Relaxed point defects in Ru4SeS7 (R-3)

Each is one defect in a periodic cell, named by the atoms that it adds and removes. Nearby atoms may have rearranged, and its site needn't be the most stable one. Unless it was free, the lattice is the bulk crystal's, which may come from another functional.

One Ru vacancy (Ru31S56Se8, charge +2, atomic moments summing to 1.8 μB), loosely relaxed in r2SCAN:
95
Lattice="0 9.3018 6.5149 8.0556 -4.6509 6.5149 8.0556 4.6509 -6.5149" pbc="T T T"
Se 8.082 4.727 -5.289
Ru 6.025 3.498 -4.86
S 8.973 2.836 -2.883
S 6.021 4.797 -2.892
S 9.222 6.279 -2.739
S 4.05 2.326 -2.197
S 12.081 2.321 -2.172
S 8.038 9.3 -2.199
Ru 6.009 1.187 -1.657
Ru 4.027 4.606 -1.654
Ru 10.013 8.148 -1.673
Ru 10.114 1.183 -1.648
Ru 8.058 4.654 -1.625
Ru 6.076 8.163 -1.647
Ru 8.053 11.593 -1.638
S 6.924 2.967 -0.358
S 7.16 6.464 -0.351
S 10.086 4.5 -0.347
S 2.1 2.434 0.28
S 4.918 0.508 0.354
S 12.981 0.523 0.374
S 10.068 2.458 0.367
S 5.148 4.001 0.364
S 13.226 3.996 0.36
S 8.935 7.494 0.371
S 6.038 9.451 0.373
S 9.172 10.979 0.364
Se 8.058 -0.002 1.171
Se 4.024 6.979 1.189
Se 12.079 6.979 1.175
Ru 4.008 2.325 1.616
Ru 12.102 2.323 1.638
Ru 8.055 2.368 1.648
Ru 10.035 5.79 1.647
Ru 8.054 9.308 1.625
Ru 2.043 -1.169 1.656
Ru 6.074 5.79 1.652
S 8.054 4.653 2.166
S 2.907 0.629 2.895
S 10.977 0.627 2.879
S 6.056 2.219 2.878
S 14.034 2.21 2.946
S 3.102 4.121 2.866
S 11.169 4.14 2.89
S 6.946 7.606 2.884
S 10.078 9.192 2.884
S 7.148 11.123 2.885
S 8.982 -1.814 3.611
S 6.019 0.128 3.604
S 9.171 1.709 3.617
S 4.938 5.166 3.626
S 12.995 5.173 3.628
S 1.999 7.089 3.632
S 10.056 7.091 3.631
S 5.138 8.675 3.629
S 13.191 8.674 3.618
S 8.057 4.653 4.344
Ru 6.019 -3.45 4.876
Ru 4.034 -0.042 4.861
Ru 8.063 -0.003 4.883
Ru 6.075 3.514 4.858
Ru 10.031 3.507 4.865
Ru 8.055 6.933 4.862
Ru 4.024 6.97 4.875
Ru 12.089 6.984 4.88
Ru 2.066 10.486 4.851
Se 4.034 2.33 5.332
Se 8.059 9.301 5.331
Se 12.069 2.321 5.353
S 6.874 -1.627 5.987
S 7.166 1.817 6.141
S 10.964 5.306 6.143
S 6.041 6.839 6.143
S 3.144 8.78 6.146
S 11.202 8.788 6.148
S 10.065 -0.167 6.163
S 2.908 5.309 6.158
S 14.102 6.857 6.151
S 8.938 2.839 6.872
S 6.038 4.791 6.875
S 9.182 6.327 6.871
Ru 8.054 4.649 8.136
Ru 6.089 1.141 8.159
Ru 10.009 1.115 8.159
Ru 4.021 4.696 8.159
Ru 12.08 4.694 8.16
Ru 6.004 8.118 8.162
Ru 10.115 8.124 8.156
S 8.034 0.051 8.676
S 4.026 6.979 8.678
S 12.09 6.977 8.663
S 6.944 2.978 9.406
S 10.073 4.529 9.384
S 7.151 6.458 9.387
Se 8.076 4.667 11.898

One Ru vacancy (Ru31S56Se8, charge +4, atomic moments summing to 1.8 μB), loosely relaxed in r2SCAN:
95
Lattice="0 9.3018 6.5149 8.0556 -4.6509 6.5149 8.0556 4.6509 -6.5149" pbc="T T T"
Se 8.091 4.698 -5.29
Ru 6.024 3.511 -4.849
S 8.971 2.836 -2.879
S 6.015 4.787 -2.881
S 9.221 6.273 -2.722
S 4.063 2.327 -2.21
S 12.079 2.318 -2.172
S 8.046 9.313 -2.193
Ru 2.061 1.185 -1.66
Ru 6.007 1.184 -1.653
Ru 4.031 4.608 -1.655
Ru 9.999 8.132 -1.682
Ru 6.081 8.164 -1.654
Ru 10.114 1.183 -1.645
Ru 8.057 4.666 -1.626
Ru 8.055 11.598 -1.636
S 6.92 2.966 -0.357
S 10.089 4.501 -0.339
S 7.156 6.466 -0.342
S 2.194 2.426 0.232
S 4.922 0.498 0.355
S 12.984 0.518 0.367
S 10.052 2.457 0.367
S 5.155 4.008 0.368
S 13.229 3.997 0.352
S 8.929 7.491 0.374
S 6.035 9.458 0.385
S 9.176 10.973 0.361
Se 8.058 -0.004 1.171
Se 4.025 6.985 1.195
Se 12.074 6.986 1.172
Ru 3.997 2.321 1.615
Ru 12.11 2.326 1.629
Ru 8.055 2.367 1.647
Ru 10.031 5.793 1.647
Ru 8.055 9.309 1.624
Ru 2.054 -1.165 1.665
Ru 6.07 5.789 1.657
S 8.053 4.653 2.167
S 2.905 0.627 2.89
S 10.972 0.622 2.877
S 6.07 2.217 2.878
S 3.102 4.122 2.874
S 11.167 4.147 2.887
S 6.945 7.607 2.888
S 10.075 9.191 2.885
S 7.153 11.122 2.892
S 13.956 2.23 2.982
S 8.978 -1.813 3.604
S 6.017 0.125 3.596
S 9.174 1.706 3.615
S 4.934 5.166 3.628
S 12.984 5.185 3.629
S 2.005 7.089 3.633
S 10.06 7.095 3.633
S 5.142 8.67 3.631
S 13.188 8.672 3.617
S 8.055 4.654 4.341
Ru 6.022 -3.443 4.878
Ru 4.033 -0.044 4.859
Ru 8.061 -0.011 4.887
Ru 6.072 3.512 4.852
Ru 10.032 3.51 4.86
Ru 8.061 6.934 4.859
Ru 4.023 6.965 4.878
Ru 12.09 6.989 4.893
Se 4.034 2.331 5.331
Se 8.059 9.299 5.334
Se 12.057 2.32 5.364
S 6.87 -1.628 5.973
S 7.166 1.819 6.137
S 10.959 5.306 6.143
S 6.047 6.833 6.139
S 3.148 8.772 6.147
S 11.202 8.792 6.149
S 10.067 -0.155 6.15
S 2.909 5.306 6.161
S 14.102 6.858 6.153
S 8.936 2.838 6.865
S 6.043 4.788 6.871
S 9.181 6.326 6.869
Ru 8.053 4.646 8.136
Ru 6.08 1.126 8.152
Ru 10.014 1.102 8.152
Ru 4.023 4.695 8.16
Ru 12.081 4.698 8.162
Ru 6.007 8.111 8.16
Ru 10.117 8.123 8.153
S 8.031 0.102 8.68
S 4.031 6.97 8.682
S 12.09 6.975 8.661
S 6.935 2.985 9.406
S 10.074 4.524 9.377
S 7.155 6.456 9.384
Se 8.068 4.665 11.897

One Ru vacancy (Ru31S56Se8, charge +3, atomic moments summing to 0.9 μB), loosely relaxed in r2SCAN:
95
Lattice="0 9.3018 6.5149 8.0556 -4.6509 6.5149 8.0556 4.6509 -6.5149" pbc="T T T"
Se 8.087 4.706 -5.286
S 8.973 2.836 -2.88
S 6.014 4.798 -2.889
S 9.226 6.27 -2.716
S 4.053 2.325 -2.198
S 12.082 2.318 -2.17
S 8.034 9.309 -2.202
Ru 6.009 1.186 -1.656
Ru 4.027 4.606 -1.655
Ru 9.994 8.129 -1.687
Ru 10.116 1.185 -1.648
Ru 8.058 4.665 -1.63
Ru 6.075 8.164 -1.647
Ru 8.053 11.597 -1.635
S 6.922 2.966 -0.358
S 10.087 4.498 -0.34
S 7.152 6.468 -0.347
S 2.114 2.433 0.274
S 4.921 0.505 0.354
S 12.981 0.527 0.375
S 10.063 2.457 0.367
S 5.15 4.003 0.363
S 13.228 3.996 0.365
S 8.926 7.495 0.373
S 6.04 9.455 0.375
S 9.171 10.972 0.361
Se 8.06 -0.003 1.171
Se 4.023 6.983 1.189
Se 12.073 6.982 1.171
Ru 4.009 2.321 1.617
Ru 12.102 2.329 1.636
Ru 8.054 2.368 1.646
Ru 10.028 5.793 1.644
Ru 8.053 9.309 1.63
Ru 2.054 -1.168 1.664
Ru 14.077 -1.145 1.661
Ru 6.068 5.788 1.653
S 8.052 4.652 2.166
S 2.912 0.631 2.88
S 10.975 0.626 2.879
S 6.06 2.217 2.878
S 3.102 4.118 2.863
S 11.167 4.144 2.889
S 6.943 7.604 2.887
S 10.08 9.189 2.885
S 7.149 11.125 2.886
S 14.023 2.214 2.952
S 8.985 -1.815 3.609
S 6.018 0.127 3.602
S 9.173 1.709 3.614
S 4.936 5.164 3.628
S 12.988 5.176 3.629
S 2 7.089 3.63
S 10.057 7.093 3.631
S 5.14 8.673 3.63
S 13.194 8.674 3.617
S 8.055 4.653 4.343
Ru 6.028 -3.44 4.884
Ru 4.03 -0.043 4.86
Ru 8.063 -0.009 4.885
Ru 6.073 3.513 4.856
Ru 10.03 3.508 4.863
Ru 8.057 6.933 4.861
Ru 4.022 6.965 4.875
Ru 12.09 6.988 4.883
Ru 2.066 10.486 4.852
Se 4.034 2.332 5.329
Se 8.061 9.301 5.332
Se 12.064 2.321 5.354
S 6.875 -1.624 5.975
S 7.168 1.818 6.138
S 10.962 5.307 6.142
S 6.043 6.836 6.142
S 3.15 8.779 6.145
S 11.203 8.791 6.148
S 10.068 -0.166 6.159
S 2.908 5.306 6.16
S 14.101 6.859 6.153
S 8.937 2.839 6.87
S 6.041 4.792 6.873
S 9.184 6.326 6.87
Ru 8.055 4.649 8.136
Ru 6.081 1.133 8.151
Ru 10.01 1.107 8.153
Ru 4.023 4.695 8.159
Ru 12.081 4.696 8.16
Ru 6.009 8.115 8.163
Ru 10.119 8.124 8.156
S 8.031 0.075 8.675
S 4.033 6.973 8.681
S 12.09 6.974 8.664
S 6.942 2.983 9.406
S 10.073 4.527 9.384
S 7.157 6.458 9.387
Se 8.078 4.667 11.902

One Ru vacancy (Ru31S56Se8, charge +1, atomic moments summing to 0.9 μB), relaxed in r2SCAN:
95
Lattice="0 9.3018 6.5149 8.0556 -4.6509 6.5149 8.0556 4.6509 -6.5149" pbc="T T T"
Se 8.084 4.727 -5.293
S 8.973 2.844 -2.884
S 6.023 4.801 -2.888
S 9.205 6.292 -2.795
S 4.046 2.327 -2.194
S 12.087 2.325 -2.175
S 8.046 9.304 -2.194
Ru 6.005 1.187 -1.656
Ru 10.113 1.188 -1.653
Ru 4.024 4.605 -1.653
Ru 12.085 4.608 -1.653
Ru 10.016 8.148 -1.666
Ru 8.062 4.655 -1.623
Ru 6.078 8.165 -1.646
Ru 8.059 11.603 -1.633
S 6.926 2.971 -0.362
S 10.082 4.505 -0.352
S 7.165 6.463 -0.354
S 2.102 2.438 0.285
S 13.243 3.981 0.335
S 4.917 0.51 0.357
S 12.986 0.532 0.358
S 10.069 2.459 0.366
S 5.146 4.002 0.364
S 8.94 7.498 0.368
S 6.043 9.451 0.372
S 9.172 10.981 0.366
Se 8.057 -0.001 1.175
Se 4.023 6.979 1.188
Se 12.084 6.972 1.177
Ru 4.012 2.328 1.615
Ru 12.101 2.321 1.636
Ru 8.054 2.368 1.646
Ru 10.031 5.793 1.648
Ru 8.055 9.309 1.632
Ru 2.043 -1.169 1.651
Ru 14.077 -1.146 1.653
Ru 6.075 5.793 1.651
S 8.053 4.652 2.165
S 2.904 0.635 2.897
S 10.977 0.63 2.877
S 6.055 2.214 2.88
S 14.032 2.21 2.943
S 3.101 4.12 2.872
S 11.171 4.139 2.884
S 6.948 7.605 2.885
S 10.083 9.193 2.882
S 7.145 11.128 2.885
S 8.969 -1.806 3.613
S 6.023 0.114 3.617
S 9.168 1.703 3.623
S 4.94 5.167 3.627
S 12.997 5.175 3.629
S 2 7.088 3.631
S 10.062 7.088 3.632
S 5.137 8.675 3.628
S 13.192 8.672 3.625
S 8.056 4.652 4.345
Ru 2.059 10.489 4.849
Ru 6.002 -3.455 4.852
Ru 8.047 0.001 4.864
Ru 6.074 3.513 4.86
Ru 10.033 3.508 4.861
Ru 8.06 6.935 4.861
Ru 4.024 6.971 4.88
Ru 12.088 6.982 4.887
Se 4.03 2.327 5.334
Se 8.059 9.304 5.333
Se 12.069 2.321 5.35
S 6.921 -1.662 6.096
S 7.166 1.805 6.139
S 10.962 5.303 6.147
S 6.042 6.84 6.142
S 3.139 8.784 6.143
S 11.201 8.791 6.148
S 10.044 -0.17 6.158
S 2.907 5.304 6.154
S 14.106 6.861 6.15
S 8.939 2.836 6.869
S 6.04 4.787 6.875
S 9.179 6.326 6.874
Ru 8.054 4.648 8.137
Ru 6.093 1.134 8.163
Ru 10.014 1.112 8.159
Ru 4.026 4.692 8.159
Ru 12.083 4.697 8.16
Ru 6.005 8.116 8.157
Ru 10.113 8.122 8.156
S 8.038 0.041 8.686
S 4.023 6.978 8.675
S 12.089 6.979 8.663
S 6.942 2.97 9.403
S 10.073 4.532 9.384
S 7.14 6.456 9.391
Se 8.059 4.682 11.892

One Ru vacancy (Ru31S56Se8, charge +5, atomic moments summing to 2.7 μB), loosely relaxed in r2SCAN:
95
Lattice="0 9.3018 6.5149 8.0556 -4.6509 6.5149 8.0556 4.6509 -6.5149" pbc="T T T"
Se 8.092 4.678 -5.286
Ru 6.029 3.515 -4.85
S 8.972 2.835 -2.877
S 6.011 4.788 -2.877
S 9.227 6.264 -2.704
S 4.063 2.326 -2.211
S 12.078 2.318 -2.173
S 8.046 9.33 -2.18
Ru 2.06 1.184 -1.656
Ru 6.011 1.187 -1.655
Ru 4.026 4.604 -1.654
Ru 12.078 4.608 -1.654
Ru 9.989 8.125 -1.691
Ru 6.086 8.165 -1.665
Ru 10.117 1.183 -1.644
Ru 8.053 4.67 -1.63
Ru 8.055 11.606 -1.625
S 6.92 2.965 -0.355
S 10.085 4.497 -0.333
S 7.155 6.468 -0.343
S 2.2 2.425 0.231
S 13.222 3.992 0.342
S 4.924 0.497 0.352
S 12.978 0.518 0.365
S 10.051 2.454 0.368
S 5.157 4.006 0.366
S 8.928 7.491 0.373
S 6.034 9.458 0.383
S 9.179 10.968 0.361
Se 8.06 -0.006 1.172
Se 4.026 6.989 1.192
Se 12.073 6.986 1.172
Ru 3.998 2.319 1.617
Ru 12.113 2.326 1.629
Ru 8.056 2.366 1.645
Ru 10.029 5.791 1.648
Ru 8.054 9.307 1.623
Ru 2.055 -1.168 1.665
Ru 6.068 5.79 1.654
S 8.049 4.651 2.166
S 2.91 0.626 2.883
S 10.969 0.622 2.875
S 6.072 2.214 2.878
S 3.11 4.123 2.874
S 11.165 4.146 2.888
S 6.945 7.605 2.889
S 10.071 9.19 2.886
S 7.156 11.121 2.89
S 13.953 2.225 2.98
S 8.979 -1.814 3.602
S 6.01 0.125 3.597
S 9.176 1.704 3.611
S 4.937 5.166 3.627
S 12.979 5.182 3.626
S 2.008 7.098 3.639
S 10.057 7.095 3.634
S 5.147 8.67 3.633
S 13.184 8.669 3.616
S 8.056 4.654 4.341
Ru 6.019 -3.446 4.876
Ru 8.061 -0.012 4.884
Ru 6.071 3.513 4.852
Ru 10.032 3.506 4.861
Ru 8.059 6.932 4.861
Ru 4.024 6.963 4.874
Ru 12.088 6.988 4.89
Se 4.035 2.332 5.331
Se 8.061 9.298 5.335
Se 12.058 2.319 5.362
S 6.873 -1.634 5.965
S 7.168 1.816 6.13
S 10.957 5.305 6.142
S 6.045 6.83 6.14
S 3.153 8.772 6.147
S 10.061 -0.16 6.151
S 2.912 5.303 6.161
S 14.098 6.858 6.151
S 11.201 8.789 6.15
S 8.933 2.844 6.864
S 6.046 4.788 6.87
S 9.182 6.325 6.868
Ru 8.054 4.648 8.139
Ru 6.088 1.119 8.152
Ru 10.01 1.105 8.156
Ru 4.023 4.694 8.16
Ru 12.082 4.697 8.162
Ru 6.007 8.112 8.16
Ru 10.119 8.12 8.156
S 8.04 0.168 8.689
S 4.034 6.965 8.682
S 12.092 6.972 8.661
S 6.933 2.996 9.413
S 10.078 4.525 9.377
S 7.152 6.458 9.384
Se 8.066 4.676 11.898

One Se vacancy (Ru32S56Se7, charge +2), loosely relaxed in r2SCAN:
95
Lattice="0 9.3018 6.5149 8.0556 -4.6509 6.5149 8.0556 4.6509 -6.5149" pbc="T T T"
S 8.95 2.865 -2.933
S 6.06 4.764 -2.932
S 9.152 6.317 -2.931
S 4.034 2.329 -2.167
S 12.08 2.326 -2.164
S 8.057 9.293 -2.168
Ru 6.002 1.185 -1.655
Ru 10.106 1.183 -1.66
Ru 4.031 4.608 -1.659
Ru 8.054 4.65 -1.662
Ru 12.083 4.607 -1.653
Ru 6.08 8.162 -1.655
Ru 2.01 1.155 -1.574
Ru 14.11 1.159 -1.571
Ru 8.052 11.636 -1.575
S 6.937 2.979 -0.376
S 10.063 4.514 -0.378
S 7.169 6.454 -0.376
S 4.938 0.526 0.358
S 12.946 0.517 0.389
S 2.028 2.478 0.39
S 10.059 2.464 0.355
S 5.159 4.005 0.357
S 13.184 4.011 0.358
S 8.944 7.48 0.354
S 6.041 9.413 0.359
S 9.188 10.95 0.39
Se 8.058 -0.007 1.181
Se 4.02 6.973 1.181
Se 12.085 6.978 1.181
Ru 4.037 2.327 1.62
Ru 12.075 2.331 1.621
Ru 8.053 2.366 1.644
Ru 6.08 5.792 1.646
Ru 10.032 5.788 1.644
Ru 8.054 9.29 1.619
S 8.055 4.649 2.158
S 2.938 0.629 2.865
S 10.975 0.636 2.882
S 6.056 2.217 2.882
S 14.096 2.227 2.863
S 3.123 4.126 2.882
S 11.16 4.133 2.882
S 6.95 7.597 2.882
S 10.071 9.183 2.882
S 7.134 11.092 2.864
S 8.968 -1.808 3.643
S 6.031 0.119 3.629
S 9.163 1.701 3.621
S 4.949 5.163 3.623
S 12.989 5.164 3.625
S 2.005 7.09 3.645
S 10.053 7.084 3.623
S 5.143 8.669 3.626
S 13.191 8.67 3.644
S 8.058 4.649 4.345
Ru 8.059 0.004 4.881
Ru 1.977 3.507 4.856
Ru 6.08 3.51 4.863
Ru 10.032 3.504 4.862
Ru 8.058 6.934 4.862
Ru 4.033 6.969 4.879
Ru 12.076 6.975 4.88
Se 4.029 2.326 5.333
Se 12.086 2.324 5.333
Se 8.054 9.301 5.332
S 6.936 -1.631 6.15
S 10.08 -0.127 6.135
S 7.168 1.813 6.148
S 2.91 5.284 6.133
S 10.954 5.297 6.145
S 6.048 6.836 6.147
S 14.056 6.821 6.148
S 3.178 8.757 6.149
S 11.179 8.789 6.133
S 8.94 2.84 6.877
S 6.043 4.789 6.879
S 9.179 6.321 6.878
Ru 8.032 -2.238 8.125
Ru 2.102 8.107 8.126
Ru 14.023 8.076 8.124
Ru 6.085 1.131 8.168
Ru 10.019 1.121 8.167
Ru 8.055 4.648 8.152
Ru 4.016 4.709 8.165
Ru 12.085 4.699 8.165
Ru 5.994 8.115 8.168
Ru 10.126 8.116 8.163
S 8.052 -0.031 8.655
S 4.004 6.992 8.654
S 12.106 6.985 8.654
S 6.946 2.958 9.412
S 10.076 4.534 9.411
S 7.149 6.455 9.412
Se 8.059 4.649 11.954

One Se vacancy (Ru32S56Se7, charge +1, atomic moments summing to 0.9 μB), loosely relaxed in r2SCAN:
95
Lattice="0 9.3018 6.5149 8.0556 -4.6509 6.5149 8.0556 4.6509 -6.5149" pbc="T T T"
S 8.951 2.867 -2.942
S 6.062 4.763 -2.94
S 9.149 6.317 -2.94
S 4.03 2.326 -2.172
S 12.083 2.323 -2.171
S 8.057 9.298 -2.174
Ru 6.005 1.184 -1.658
Ru 10.1 1.188 -1.662
Ru 4.036 4.609 -1.661
Ru 8.055 4.65 -1.664
Ru 12.082 4.608 -1.657
Ru 6.08 8.158 -1.658
Ru 10.03 8.15 -1.662
Ru 2.044 1.174 -1.585
Ru 14.078 1.177 -1.582
Ru 8.052 11.597 -1.584
S 6.938 2.978 -0.381
S 10.064 4.516 -0.381
S 7.167 6.452 -0.379
S 4.939 0.525 0.359
S 12.949 0.522 0.375
S 2.031 2.474 0.375
S 10.061 2.464 0.353
S 5.157 4.002 0.354
S 13.185 4.014 0.359
S 8.943 7.482 0.352
S 6.04 9.411 0.359
S 9.182 10.95 0.376
Se 8.059 -0.01 1.182
Se 4.017 6.975 1.182
Se 12.088 6.98 1.182
Ru 4.037 2.329 1.625
Ru 12.073 2.33 1.624
Ru 8.054 2.367 1.642
Ru 6.079 5.791 1.644
Ru 10.031 5.789 1.643
Ru 8.055 9.289 1.625
S 8.055 4.649 2.155
S 2.931 0.628 2.859
S 10.978 0.631 2.879
S 6.057 2.217 2.881
S 14.1 2.222 2.855
S 3.116 4.127 2.88
S 11.161 4.133 2.881
S 6.949 7.596 2.881
S 10.075 9.188 2.879
S 7.135 11.097 2.857
S 8.974 -1.818 3.649
S 6.03 0.115 3.626
S 9.164 1.7 3.621
S 4.947 5.164 3.623
S 12.994 5.165 3.624
S 10.054 7.084 3.623
S 5.139 8.67 3.625
S 13.197 8.678 3.649
S 1.994 7.089 3.651
S 8.057 4.648 4.345
Ru 8.057 0.007 4.879
Ru 6.08 3.511 4.861
Ru 10.031 3.506 4.86
Ru 8.058 6.931 4.86
Ru 4.034 6.969 4.879
Ru 12.075 6.973 4.879
Se 4.029 2.326 5.33
Se 12.085 2.324 5.331
Se 8.055 9.3 5.33
S 6.928 -1.636 6.139
S 10.08 -0.126 6.135
S 7.168 1.813 6.149
S 2.909 5.283 6.134
S 10.955 5.297 6.147
S 6.047 6.836 6.147
S 14.065 6.816 6.138
S 3.177 8.768 6.14
S 11.178 8.79 6.134
S 8.94 2.842 6.881
S 6.046 4.788 6.883
S 9.178 6.319 6.882
Ru 8.034 -2.253 8.107
Ru 2.089 8.115 8.108
Ru 14.039 8.084 8.107
Ru 6.083 1.132 8.165
Ru 10.022 1.123 8.161
Ru 8.055 4.649 8.163
Ru 4.017 4.706 8.16
Ru 12.088 4.699 8.164
Ru 5.994 8.117 8.164
Ru 10.125 8.117 8.159
S 8.052 -0.041 8.652
S 3.994 6.997 8.651
S 12.117 6.992 8.651
S 6.957 2.964 9.431
S 10.067 4.538 9.43
S 7.149 6.444 9.432
Se 8.059 4.649 12.165

One S vacancy (Ru32S55Se8, charge +2), loosely relaxed in r2SCAN:
95
Lattice="0 9.3018 6.5149 8.0556 -4.6509 6.5149 8.0556 4.6509 -6.5149" pbc="T T T"
Se 8.058 4.649 -5.333
S 8.971 2.846 -2.879
S 6.038 4.759 -2.878
S 9.161 6.343 -2.879
S 4.028 2.323 -2.165
S 12.086 2.322 -2.165
S 8.059 9.303 -2.165
Ru 2.054 1.183 -1.652
Ru 5.999 1.181 -1.65
Ru 10.109 1.183 -1.651
Ru 14.059 1.18 -1.65
Ru 4.033 4.606 -1.65
Ru 10.032 8.159 -1.653
Ru 8.059 4.648 -1.606
Ru 12.091 4.601 -1.649
Ru 6.083 8.166 -1.649
S 6.943 2.992 -0.335
S 10.054 4.513 -0.336
S 7.18 6.442 -0.335
S 4.908 0.518 0.36
S 12.98 0.512 0.366
S 10.083 2.439 0.374
S 2.01 2.455 0.364
S 5.128 3.999 0.374
S 13.209 3.987 0.363
S 8.957 7.512 0.371
S 6.05 9.443 0.363
S 9.178 10.982 0.365
Se 8.055 0 1.178
Se 4.033 6.972 1.179
Se 12.081 6.97 1.178
Ru 6.009 -1.175 1.645
Ru 4.021 2.321 1.63
Ru 12.089 2.317 1.632
Ru 1.985 5.786 1.643
Ru 4.034 9.333 1.644
Ru 8.06 9.307 1.629
Ru 8.076 2.301 1.663
Ru 6.018 5.808 1.663
Ru 10.077 5.836 1.666
Ru 6.009 12.765 1.651
S 2.916 0.621 2.888
S 10.996 0.618 2.889
S 6.05 2.195 2.854
S 14.117 2.21 2.888
S 3.1 4.12 2.887
S 11.189 4.136 2.855
S 6.938 7.619 2.854
S 10.077 9.207 2.888
S 7.142 11.115 2.888
S 8.972 -1.814 3.629
S 6.025 0.099 3.64
S 9.157 1.651 3.62
S 4.91 5.194 3.621
S 13.013 5.164 3.64
S 2.001 7.088 3.629
S 10.102 7.099 3.623
S 5.13 8.686 3.64
S 13.195 8.673 3.63
S 8.056 4.649 4.438
Ru 6.13 3.542 4.807
Ru 9.975 3.533 4.802
Ru 8.061 6.869 4.806
Ru 8.055 -0.007 4.887
Ru 0.005 6.933 4.863
Ru 4.026 6.979 4.884
Ru 12.092 6.974 4.887
Se 4.029 2.321 5.319
Se 12.086 2.327 5.32
Se 8.054 9.302 5.321
S 10.071 -0.147 6.146
S 7.173 1.798 6.141
S 2.899 5.305 6.147
S 10.967 5.308 6.14
S 6.031 6.839 6.141
S 11.205 8.787 6.149
S 6.934 -1.684 6.153
S 14.106 6.842 6.152
S 3.135 8.786 6.153
S 8.943 2.832 6.881
S 6.034 4.79 6.884
S 9.185 6.328 6.882
Ru 8.055 4.65 8.141
Ru 8.055 -2.285 8.167
Ru 6.068 1.14 8.158
Ru 4.021 4.685 8.159
Ru 2.054 8.118 8.165
Ru 10.107 8.123 8.159
S 8.055 -0.003 8.678
S 4.03 6.972 8.68
S 12.087 6.977 8.678
S 6.948 2.953 9.401
S 10.08 4.537 9.398
S 7.143 6.458 9.401
Se 8.057 4.651 11.852

One S vacancy (Ru32S55Se8, charge -1, atomic moments summing to 0.7 μB), loosely relaxed in r2SCAN:
95
Lattice="0 9.3018 6.5149 8.0556 -4.6509 6.5149 8.0556 4.6509 -6.5149" pbc="T T T"
Se 8.041 4.636 -5.331
S 8.973 2.852 -2.881
S 6.03 4.74 -2.883
S 9.16 6.349 -2.881
S 12.086 2.322 -2.162
S 8.059 9.296 -2.156
S 4.021 2.334 -2.148
Ru 8.074 11.557 -1.65
Ru 2.045 1.183 -1.646
Ru 5.998 1.183 -1.644
Ru 4.027 4.614 -1.639
Ru 8.057 4.652 -1.624
S 6.938 2.977 -0.368
S 10.07 4.519 -0.371
S 7.153 6.483 -0.37
S 4.919 0.521 0.366
S 12.984 0.495 0.367
S 10.075 2.449 0.362
S 2.008 2.451 0.37
S 5.146 4.012 0.367
S 13.204 4 0.364
S 8.966 7.513 0.362
S 9.194 10.977 0.369
Se 8.054 0 1.175
Se 4.047 7.016 1.176
Se 12.084 6.977 1.181
Ru 4.029 2.327 1.629
Ru 12.088 2.324 1.629
Ru 8.052 2.371 1.646
Ru 6.084 5.808 1.643
Ru 10.029 5.789 1.637
Ru 8.124 9.318 1.637
Ru 10.106 -1.176 1.652
Ru 16.103 2.367 1.657
Ru 5.997 12.752 1.675
S 8.054 4.657 2.155
S 2.923 0.628 2.883
S 10.983 0.627 2.883
S 6.053 2.225 2.878
S 14.109 2.244 2.901
S 3.114 4.135 2.879
S 11.16 4.134 2.873
S 6.959 7.62 2.86
S 10.059 9.206 2.86
S 7.119 11.088 2.868
S 8.971 -1.805 3.632
S 6.034 0.104 3.632
S 9.158 1.705 3.63
S 4.955 5.179 3.625
S 12.997 5.166 3.609
S 2.002 7.068 3.642
S 10.067 7.071 3.635
S 5.119 8.699 3.629
S 13.185 8.655 3.649
S 8.058 4.655 4.349
Ru 14.126 3.507 4.798
Ru 4.033 -0.042 4.864
Ru 8.057 0.002 4.885
Ru 1.984 3.506 4.861
Ru 6.085 3.513 4.862
Ru 10.03 3.51 4.863
Ru 8.056 6.935 4.857
Ru 4.04 6.978 4.882
Ru 12.065 6.96 4.878
Ru 10.104 10.485 4.854
Ru 14.057 10.477 4.866
Se 4.034 2.327 5.332
Se 12.087 2.342 5.324
Se 8.052 9.304 5.327
S 6.938 -1.682 6.147
S 10.071 -0.123 6.147
S 7.169 1.81 6.149
S 2.926 5.306 6.143
S 10.98 5.296 6.15
S 6.046 6.852 6.145
S 3.132 8.782 6.146
S 11.195 8.767 6.14
S 14.085 6.625 6.219
S 8.955 2.847 6.879
S 6.045 4.78 6.885
S 9.166 6.332 6.875
Ru 8.062 4.651 8.144
Ru 6.081 1.142 8.159
Ru 10.044 1.145 8.16
Ru 4.026 4.693 8.164
Ru 12.03 4.734 8.207
Ru 2.056 8.12 8.162
Ru 6.004 8.117 8.164
S 8.068 0.005 8.67
S 4.028 6.976 8.676
S 12.063 6.991 8.697
S 6.96 2.941 9.411
S 10.095 4.559 9.385
S 7.135 6.452 9.4
Se 8.043 4.623 11.852
